Relaxed structures: Fm-3m Ca(100) on R-3c CaCO3(10-14)

8 cells of Ca(100) on 3 of CaCO3(10-14), with [011] along [20-2-1]; the film is strained by +2.4% and −4.4% in the plane and +1.0% along its normal. The learned potential PET-MAD placed the film on the substrate, for up to three pairs of terminations. DFT then relaxed up to 6 Å on each side of the interface, with the rest of the substrate held and the rest of the film rigid, and the same atoms of each slab alone.

The interface (C36Ca76O108), relaxed in r2SCAN+rVV10:
220
Lattice="0 8.0444 0 -15.0193 0 0 0 0 43.2" pbc="T T F"
O -10.837 1.812 6.697
O -5.831 1.812 6.697
O -0.825 1.812 6.697
O -14.207 5.827 6.703
O -9.201 5.827 6.703
O -4.195 5.827 6.703
O -13.768 2.42 7.276
O -8.761 2.42 7.276
O -3.755 2.42 7.276
O -11.276 6.442 7.276
O -6.27 6.442 7.276
O -1.264 6.442 7.276
C -10.049 2.534 7.372
C -5.043 2.534 7.372
C -0.036 2.534 7.372
C -14.995 6.555 7.372
C -9.989 6.555 7.372
C -4.982 6.555 7.372
Ca -12.5 0.426 7.451
Ca -7.494 0.426 7.451
Ca -2.487 0.426 7.451
Ca -12.538 4.445 7.452
Ca -7.532 4.445 7.452
Ca -2.525 4.445 7.452
O -10.528 3.443 8.175
O -5.521 3.443 8.175
O -0.515 3.443 8.175
O -14.516 7.471 8.169
O -9.51 7.471 8.169
O -4.503 7.471 8.169
O -11.908 0.83 9.647
O -6.901 0.83 9.647
O -1.895 0.83 9.647
O -13.129 4.855 9.646
O -8.123 4.855 9.646
O -3.116 4.855 9.646
C -12.526 1.647 10.425
C -7.52 1.647 10.425
C -2.514 1.647 10.425
O -13.809 1.677 10.433
O -8.803 1.677 10.433
O -3.796 1.677 10.433
Ca -10.021 3.685 10.422
Ca -5.015 3.685 10.422
Ca -0.008 3.685 10.422
C -12.511 5.67 10.427
O -11.228 5.7 10.435
C -7.505 5.67 10.427
O -6.221 5.7 10.435
C -2.498 5.67 10.427
O -1.215 5.7 10.435
Ca -15.015 7.705 10.422
Ca -10.009 7.705 10.422
Ca -5.002 7.705 10.422
O -11.857 2.425 11.197
O -6.85 2.425 11.197
O -1.844 2.425 11.197
O -13.181 6.445 11.2
O -8.175 6.445 11.2
O -3.168 6.445 11.2
O -14.374 3.927 12.67
O -9.367 3.927 12.67
O -4.361 3.927 12.67
O -10.658 7.949 12.67
O -5.652 7.949 12.67
O -0.645 7.949 12.67
O -13.728 0.708 13.447
C -10.013 0.708 13.447
O -8.722 0.708 13.447
C -5.006 0.708 13.447
O -3.716 0.708 13.447
C 0 0.708 13.447
Ca -12.516 2.719 13.447
Ca -7.51 2.719 13.447
Ca -2.503 2.719 13.447
O -11.304 4.73 13.447
C -10.013 4.73 13.447
O -6.297 4.73 13.447
C -5.006 4.73 13.447
O -1.291 4.73 13.447
C 0 4.73 13.447
Ca -12.516 6.741 13.447
Ca -7.51 6.741 13.447
Ca -2.503 6.741 13.447
O -10.658 1.512 14.225
O -5.652 1.512 14.225
O -0.645 1.512 14.225
O -14.374 5.534 14.225
O -9.367 5.534 14.225
O -4.361 5.534 14.225
O -13.162 3.021 15.685
O -8.155 3.021 15.685
O -3.149 3.021 15.685
O -11.871 7.043 15.685
O -6.864 7.043 15.685
O -1.858 7.043 15.685
Ca -10.013 1.813 16.462
Ca -5.006 1.813 16.462
Ca 0 1.813 16.462
C -12.516 3.824 16.462
O -11.225 3.824 16.462
C -7.51 3.824 16.462
O -6.219 3.824 16.462
C -2.503 3.824 16.462
O -1.212 3.824 16.462
Ca -10.013 5.835 16.462
Ca -5.006 5.835 16.462
Ca 0 5.835 16.462
O -13.807 7.846 16.462
C -12.516 7.846 16.462
O -8.8 7.846 16.462
C -7.51 7.846 16.462
O -3.794 7.846 16.462
C -2.503 7.846 16.462
O -11.871 0.605 17.24
O -6.864 0.605 17.24
O -1.858 0.605 17.24
O -13.162 4.627 17.24
O -8.155 4.627 17.24
O -3.149 4.627 17.24
O -14.327 2.098 18.711
O -9.331 2.105 18.707
O -4.298 2.177 18.727
O -10.687 6.133 18.71
O -5.692 6.121 18.712
O -0.702 6.199 18.727
O -11.318 2.797 19.443
O -1.262 2.913 19.399
O -3.736 6.934 19.393
Ca -12.519 0.786 19.463
Ca -7.52 0.809 19.488
Ca -2.458 0.864 19.453
O -6.299 2.796 19.495
C -15 2.892 19.474
C -10.035 2.869 19.467
C -5.014 2.907 19.508
Ca -12.497 4.833 19.487
Ca -7.498 4.809 19.464
Ca -2.542 4.884 19.451
O -13.721 6.817 19.493
O -8.7 6.817 19.456
C -15.005 6.929 19.507
C -9.982 6.894 19.473
C -5.017 6.915 19.473
O -9.452 3.714 20.241
O -10.563 7.742 20.246
O -14.376 3.659 20.301
O -4.465 3.769 20.29
O -5.638 7.682 20.302
O -0.537 7.791 20.288
O -3.215 1.256 21.588
O -1.776 5.278 21.581
O -8.044 1.142 21.73
O -11.946 5.182 21.722
O -12.727 0.859 21.798
O -7.305 4.881 21.804
C -2.562 2.097 22.308
O -1.276 2.096 22.298
O -3.716 6.116 22.293
C -2.431 6.115 22.305
Ca -4.973 0.093 22.535
Ca -10.124 0.181 22.494
C -12.47 1.91 22.511
Ca -0.019 4.118 22.536
Ca -9.882 4.197 22.488
C -7.543 5.926 22.533
Ca -14.938 0.203 22.558
O -11.254 2.293 22.629
Ca -5.078 4.229 22.561
C -7.639 1.889 22.69
C -12.367 5.921 22.681
O -8.755 6.314 22.673
O -6.37 2.076 22.898
O -13.639 6.096 22.88
O -13.445 2.486 23.117
O -3.198 2.924 23.057
O -6.554 6.492 23.126
O -1.794 6.938 23.058
O -8.499 2.414 23.493
O -11.521 6.449 23.498
Ca -2.583 2.703 25.326
Ca -2.377 6.718 25.331
Ca -6.396 2.366 25.411
Ca -13.561 6.398 25.391
Ca -13.658 2.412 25.515
Ca -6.308 6.43 25.528
Ca -9.883 2.34 25.57
Ca -10.076 6.361 25.558
Ca -4.353 0.486 28.063
Ca -0.584 0.477 28.084
Ca -4.362 4.496 28.09
Ca -0.592 4.511 28.056
Ca -11.856 0.388 28.196
Ca -8.114 0.373 28.209
Ca -11.853 4.399 28.203
Ca -8.11 4.41 28.201
Ca -13.738 2.438 30.888
Ca -9.983 2.438 30.888
Ca -6.228 2.438 30.888
Ca -2.473 2.438 30.888
Ca -13.738 6.46 30.888
Ca -9.983 6.46 30.888
Ca -6.228 6.46 30.888
Ca -2.473 6.46 30.888
Ca -11.862 0.423 33.688
Ca -8.107 0.423 33.688
Ca -4.352 0.423 33.688
Ca -0.598 0.423 33.688
Ca -11.862 4.445 33.688
Ca -8.107 4.445 33.688
Ca -4.352 4.445 33.688
Ca -0.598 4.445 33.688
Ca -13.738 2.432 36.429
Ca -9.983 2.432 36.429
Ca -6.229 2.432 36.429
Ca -2.474 2.432 36.429
Ca -13.738 6.454 36.429
Ca -9.983 6.454 36.429
Ca -6.229 6.454 36.429
Ca -2.474 6.454 36.429

The strained slab of Fm-3m Ca(100) alone (Ca40), relaxed in r2SCAN+rVV10:
40
Lattice="0 8.0444 0 -15.0193 0 0 0 0 25.6" pbc="T T F"
Ca -13.738 2.42 7.322
Ca -9.984 2.421 7.307
Ca -6.224 2.42 7.318
Ca -2.469 2.445 7.32
Ca -13.719 6.442 7.314
Ca -9.966 6.441 7.316
Ca -6.21 6.439 7.307
Ca -2.454 6.461 7.312
Ca -11.845 0.41 10.024
Ca -8.095 0.411 10.029
Ca -4.344 0.421 10.029
Ca -0.587 0.408 10.036
Ca -11.848 4.447 10.031
Ca -8.098 4.438 10.025
Ca -4.343 4.448 10.032
Ca -0.587 4.439 10.027
Ca -13.725 2.428 12.811
Ca -9.97 2.428 12.811
Ca -6.215 2.428 12.811
Ca -2.461 2.428 12.811
Ca -13.725 6.45 12.811
Ca -9.97 6.45 12.811
Ca -6.215 6.45 12.811
Ca -2.461 6.45 12.811
Ca -11.849 0.414 15.611
Ca -8.094 0.414 15.611
Ca -4.34 0.414 15.611
Ca -0.585 0.414 15.611
Ca -11.849 4.436 15.611
Ca -8.094 4.436 15.611
Ca -4.34 4.436 15.611
Ca -0.585 4.436 15.611
Ca -13.725 2.423 18.352
Ca -9.971 2.423 18.352
Ca -6.216 2.423 18.352
Ca -2.461 2.423 18.352
Ca -13.725 6.445 18.352
Ca -9.971 6.445 18.352
Ca -6.216 6.445 18.352
Ca -2.461 6.445 18.352
